Relaxed surfaces of Ti2ZnIn (P4/mmm)

Miller indices refer to the conventional cell with roughly a = 4.0 Å, c = 4.1 Å. A slab's termination, or an adsorbate's site, needn't be the most stable one. Unless it was free, the lattice is the bulk crystal's, which may come from another functional.

A (111) slab (7 In, 14 Ti and 7 Zn atoms), relaxed in PBEsol:
28
Lattice="5.6732 0 0 2.8366 5.0116 0 0 0 28.731" pbc="T T F"
In 2.837 3.397 7.076
Zn 5.673 3.44 7.399
Ti 1.459 0.892 7.455
Ti 4.214 0.892 7.455
Zn 2.837 1.816 9.688
In 5.673 1.784 9.714
Ti 4.247 4.285 9.688
Ti 7.1 4.285 9.688
In 2.837 0.202 12.021
Zn 5.673 0.198 12.033
Ti 4.252 2.713 12.029
Ti 7.095 2.713 12.029
Ti 1.418 1.095 14.365
Ti 4.255 1.095 14.365
In 2.837 3.601 14.365
Zn 5.673 3.601 14.365
Zn 2.837 1.992 16.698
In 5.673 1.988 16.71
Ti 4.252 4.489 16.702
Ti 7.095 4.489 16.702
In 2.837 0.406 19.017
Zn 5.673 0.375 19.043
Ti 4.247 2.917 19.043
Ti 7.1 2.917 19.043
Ti 1.377 1.298 21.276
Ti 4.296 1.298 21.276
Zn 5.673 3.762 21.332
In 2.837 3.805 21.655

A (100) slab (4 In, 8 Ti and 4 Zn atoms), relaxed in PBEsol with the first 8 atoms held:
16
Lattice="4.0116 0 0 0 4.1315 0 0 0 28.7406" pbc="T T F"
Zn 0 0 11.362
Ti 2.006 2.066 11.362
In 2.006 0 13.367
Ti 0 2.066 13.367
Zn 0 0 15.373
Ti 2.006 2.066 15.373
In 2.006 0 17.379
Ti 0 2.066 17.379
Zn 0 0 7.402
Ti 2.006 2.066 7.393
In 2.006 0 9.354
Ti 0 2.066 9.355
Zn 0 0 19.405
Ti 2.006 2.066 19.371
Ti 0 2.066 21.259
In 2.006 0 21.507

A (001) slab (4 In, 8 Ti and 4 Zn atoms), relaxed in PBEsol with the first 8 atoms held:
16
Lattice="4.0116 0 0 0 4.0116 0 0 0 29.1603" pbc="T T F"
Zn 0 0 11.482
In 2.006 2.006 11.482
Ti 2.006 0 13.547
Ti 0 2.006 13.547
Zn 0 0 15.613
In 2.006 2.006 15.613
Ti 2.006 0 17.679
Ti 0 2.006 17.679
In 2.006 2.006 7.29
Zn 0 0 7.555
Ti 2.006 0 9.388
Ti 0 2.006 9.388
Zn 0 0 19.738
In 2.006 2.006 19.73
Ti 2.006 0 21.747
Ti 0 2.006 21.747

A (211) slab (14 In, 28 Ti and 14 Zn atoms), relaxed in PBEsol:
56
Lattice="5.7587 0 0 -0.3391 14.0323 0 0 0 26.2191" pbc="T T F"
In 4.341 0.062 7.297
Ti 1.492 0.17 7.644
Zn 0.02 2.322 8.245
Ti 2.86 2.305 8.241
Zn 5.497 9.308 8.306
Ti 2.599 9.184 8.386
In 1.339 4.72 8.752
In 1.257 11.64 8.779
Ti 4.123 11.639 9.014
Ti 4.242 4.627 9.075
Zn 2.827 6.908 9.807
Ti -0.095 6.963 9.8
Ti -0.269 13.926 9.875
Zn 2.647 13.959 9.869
Ti 1.471 2.274 10.639
Ti 1.277 9.294 10.648
In 4.351 2.257 10.667
In 4.153 9.275 10.707
Zn 0.003 4.597 11.421
Ti 2.848 4.578 11.445
Zn -0.165 11.6 11.45
Ti 2.698 11.633 11.455
In 1.397 6.918 12.275
Ti 4.28 6.902 12.311
In 1.245 13.949 12.312
Ti 4.127 13.922 12.326
Ti 0.085 2.226 13.11
Zn 2.964 2.226 13.11
Ti -0.085 9.242 13.11
Zn 2.795 9.242 13.11
In 4.344 4.536 13.907
Ti 1.462 4.562 13.893
Ti 1.309 11.583 13.908
In 4.192 11.566 13.945
Zn -0.005 6.885 14.769
Ti 2.891 6.851 14.765
Zn -0.173 13.887 14.798
Ti 2.741 13.906 14.775
In 1.436 9.209 15.512
In 1.578 2.195 15.552
Ti 4.457 2.178 15.58
Ti 4.313 9.191 15.571
Zn 2.943 4.526 16.35
Ti 0.099 4.558 16.344
Ti -0.075 11.522 16.419
Zn 2.763 11.576 16.412
Ti 1.347 13.857 17.145
Ti 1.466 6.846 17.205
In 4.332 6.845 17.44
In 4.25 13.764 17.467
Ti 2.991 9.301 17.833
Zn 0.092 9.177 17.914
Zn 0.15 2.13 17.974
Ti 3.068 2.147 17.978
Ti 4.436 4.283 18.576
In 1.587 4.39 18.922
